Relaxed crystal structures

Ba3Si2S (Cmmm), relaxed in r2SCAN:
{"group": "Cmmm", "cell": {"a": 4.221, "b": 19.286, "c": 4.899}, "sites": [["S", "2a", 0, 0, 0], ["Ba", "2c", 0.5, 0, 0.5], ["Ba", "4i", 0, 0.163, 0], ["Si", "4j", 0, 0.2859, 0.5]]}

Ba2Si2HF (Amm2), relaxed in r2SCAN:
{"group": "Amm2", "cell": {"a": 4.034, "b": 4.514, "c": 15.786}, "sites": [["Ba", "2a", 0, 0, 0.14], ["Ba", "2b", 0.5, 0, 0.8335], ["Si", "2b", 0.5, 0, 0.5252], ["Si", "2a", 0, 0, 0.4495], ["F", "2b", 0.5, 0, 0.2434], ["H", "2a", 0, 0, 0.7298]]}

Ba2Si2HF (R3m), relaxed in r2SCAN:
{"group": "R3m", "cell": {"a": 4.178, "c": 27.284}, "sites": [["Ba", "3a", 0, 0, 0.098], ["Ba", "3a", 0, 0, 0.9013], ["Si", "3a", 0, 0, 0.3473], ["Si", "3a", 0, 0, 0.6526], ["F", "3a", 0, 0, 0.1964], ["H", "3a", 0, 0, 0.8024]]}

Ba3Ge2S (Cmmm), relaxed in r2SCAN:
{"group": "Cmmm", "cell": {"a": 4.358, "b": 19.122, "c": 4.906}, "sites": [["S", "2a", 0, 0, 0], ["Ba", "2c", 0.5, 0, 0.5], ["Ba", "4i", 0, 0.164, 0], ["Ge", "4j", 0, 0.2905, 0.5]]}

BaCuF (R-3m), relaxed in r2SCAN:
{"group": "R-3m", "cell": {"a": 4.326, "c": 25.033}, "sites": [["Ba", "6c", 0, 0, 0.0933], ["Cu", "6c", 0, 0, 0.3365], ["F", "6c", 0, 0, 0.2008]]}

Ba2Ge2HF (R3m), relaxed in r2SCAN:
{"group": "R3m", "cell": {"a": 4.292, "c": 27.099}, "sites": [["Ba", "3a", 0, 0, 0.098], ["Ba", "3a", 0, 0, 0.8999], ["Ge", "3a", 0, 0, 0.3504], ["Ge", "3a", 0, 0, 0.6485], ["F", "3a", 0, 0, 0.1965], ["H", "3a", 0, 0, 0.8009]]}

Ba3Sn2S (Cmmm), relaxed in r2SCAN:
{"group": "Cmmm", "cell": {"a": 4.646, "b": 19.256, "c": 5.127}, "sites": [["S", "2a", 0, 0, 0], ["Ba", "2c", 0.5, 0, 0.5], ["Ba", "4i", 0, 0.1602, 0], ["Sn", "4j", 0, 0.2983, 0.5]]}

RbBa2Ge2Cl (Cmmm), relaxed in r2SCAN:
{"group": "Cmmm", "cell": {"a": 4.383, "b": 19.423, "c": 4.981}, "sites": [["Cl", "2a", 0, 0, 0], ["Rb", "2c", 0.5, 0, 0.5], ["Ba", "4i", 0, 0.1664, 0], ["Ge", "4j", 0, 0.2897, 0.5]]}

RbBa2Si2Cl (Cmmm), relaxed in PBEsol:
{"group": "Cmmm", "cell": {"a": 4.178, "b": 19.267, "c": 4.889}, "sites": [["Cl", "2a", 0, 0, 0], ["Rb", "2c", 0.5, 0, 0.5], ["Ba", "4i", 0, 0.1656, 0], ["Si", "4j", 0, 0.2855, 0.5]]}

KBa2Si2Cl (Cmmm), relaxed in PBEsol:
{"group": "Cmmm", "cell": {"a": 4.13, "b": 19.409, "c": 4.796}, "sites": [["Cl", "2a", 0, 0, 0], ["K", "2c", 0.5, 0, 0.5], ["Ba", "4i", 0, 0.1633, 0], ["Si", "4j", 0, 0.2853, 0.5]]}

KBa2Ge2Cl (Cmmm), relaxed in PBEsol:
{"group": "Cmmm", "cell": {"a": 4.297, "b": 19.19, "c": 4.835}, "sites": [["Cl", "2a", 0, 0, 0], ["K", "2c", 0.5, 0, 0.5], ["Ba", "4i", 0, 0.1643, 0], ["Ge", "4j", 0, 0.2897, 0.5]]}

KBa2Ge2Cl (Cmmm), relaxed in r2SCAN:
{"group": "Cmmm", "cell": {"a": 4.347, "b": 19.303, "c": 4.94}, "sites": [["Cl", "2a", 0, 0, 0], ["K", "2c", 0.5, 0, 0.5], ["Ba", "4i", 0, 0.1654, 0], ["Ge", "4j", 0, 0.2899, 0.5]]}
